Relaxed structures: Os(0001) on W-ended WC(0001) (tungsten carbide structure)

The metal film is strained to fit the substrate, and the learned potential PET-MAD placed it. DFT then relaxed the substrate's upper half and the film's two nearest planes, with the rest of the film rigid.

The substrate's slab alone (36 C and 36 W atoms), relaxed in r2SCAN+rVV10:
72
Lattice="-8.7201 5.0345 0 -8.7201 -5.0345 0 0 0 26.5728" pbc="T T F"
C -7.273 -4.195 5.5
C -11.633 -1.677 5.5
C -8.727 -1.677 5.5
C -5.82 -1.677 5.5
C -2.913 -1.677 5.5
C -13.087 0.84 5.5
C -10.18 0.84 5.5
C -7.273 0.84 5.5
C -4.367 0.84 5.5
C -1.46 0.84 5.5
C -8.727 3.357 5.5
C -5.82 3.357 5.5
W -10.177 -2.516 6.59
W -7.27 -2.516 6.59
W -4.363 -2.516 6.59
W -14.537 0.001 6.59
W -11.63 0.001 6.59
W -8.723 0.001 6.59
W -5.817 0.001 6.59
W -2.91 0.001 6.59
W -0.003 0.001 6.59
W -10.177 2.518 6.59
W -7.27 2.518 6.59
W -4.363 2.518 6.59
C -7.267 -4.196 8.089
C -11.627 -1.678 8.089
C -8.72 -1.678 8.089
C -5.813 -1.678 8.089
C -2.907 -1.678 8.089
C -13.08 0.839 8.089
C -10.173 0.839 8.089
C -7.267 0.839 8.089
C -4.36 0.839 8.089
C -1.453 0.839 8.089
C -8.72 3.356 8.089
C -5.813 3.356 8.089
W -10.175 -2.518 9.46
W -7.268 -2.518 9.46
W -4.361 -2.518 9.46
W -14.535 0 9.46
W -11.628 0 9.46
W -8.721 0 9.46
W -5.815 0 9.46
W -2.908 0 9.46
W -0.001 0 9.46
W -10.175 2.517 9.46
W -7.268 2.517 9.46
W -4.361 2.517 9.46
C -7.268 -4.196 10.905
C -11.628 -1.679 10.905
C -8.722 -1.679 10.905
C -5.815 -1.679 10.905
C -2.908 -1.679 10.905
C -13.082 0.839 10.905
C -10.175 0.839 10.905
C -7.268 0.839 10.905
C -4.361 0.839 10.905
C -1.455 0.839 10.905
C -8.722 3.356 10.905
C -5.815 3.356 10.905
W -10.175 -2.518 12.26
W -7.268 -2.518 12.26
W -4.362 -2.518 12.26
W -14.535 -0.001 12.26
W -11.628 -0.001 12.26
W -8.722 -0.001 12.26
W -5.815 -0.001 12.26
W -2.908 -0.001 12.26
W -0.002 -0.001 12.26
W -10.175 2.517 12.26
W -7.268 2.517 12.26
W -4.362 2.517 12.26

The strained film alone (52 Os atoms), relaxed in r2SCAN+rVV10:
52
Lattice="-8.7201 5.0345 0 -8.7201 -5.0345 0 0 0 26.5728" pbc="T T F"
Os -10.005 -3.597 14.719
Os -5.309 -2.436 14.719
Os -7.993 -1.661 14.719
Os -10.676 -0.887 14.719
Os -3.297 -0.499 14.719
Os -13.359 -0.112 14.719
Os -5.98 0.275 14.719
Os -16.042 0.662 14.719
Os -8.663 1.05 14.719
Os -11.346 1.824 14.719
Os -3.968 2.212 14.719
Os -6.651 2.986 14.719
Os -9.334 3.761 14.719
Os -8.887 -4.759 16.77
Os -6.875 -2.823 16.77
Os -9.558 -2.049 16.77
Os -12.241 -1.274 16.77
Os -4.862 -0.887 16.77
Os -14.924 -0.499 16.77
Os -7.545 -0.112 16.77
Os -10.229 0.662 16.77
Os -2.85 1.05 16.77
Os -12.912 1.437 16.77
Os -5.533 1.824 16.77
Os -8.216 2.599 16.77
Os -10.899 3.373 16.77
Os -10.005 -3.598 18.89
Os -5.31 -2.436 18.89
Os -7.993 -1.662 18.89
Os -10.676 -0.887 18.89
Os -3.298 -0.5 18.89
Os -13.359 -0.112 18.89
Os -5.981 0.275 18.89
Os -16.042 0.662 18.89
Os -8.664 1.049 18.89
Os -11.347 1.824 18.89
Os -3.968 2.211 18.89
Os -6.652 2.986 18.89
Os -9.335 3.76 18.89
Os -8.888 -4.76 21.046
Os -6.875 -2.823 21.046
Os -9.558 -2.049 21.046
Os -12.241 -1.274 21.046
Os -4.863 -0.887 21.046
Os -14.924 -0.5 21.046
Os -7.546 -0.112 21.046
Os -10.229 0.662 21.046
Os -2.851 1.049 21.046
Os -12.912 1.437 21.046
Os -5.534 1.824 21.046
Os -8.217 2.598 21.046
Os -10.9 3.373 21.046
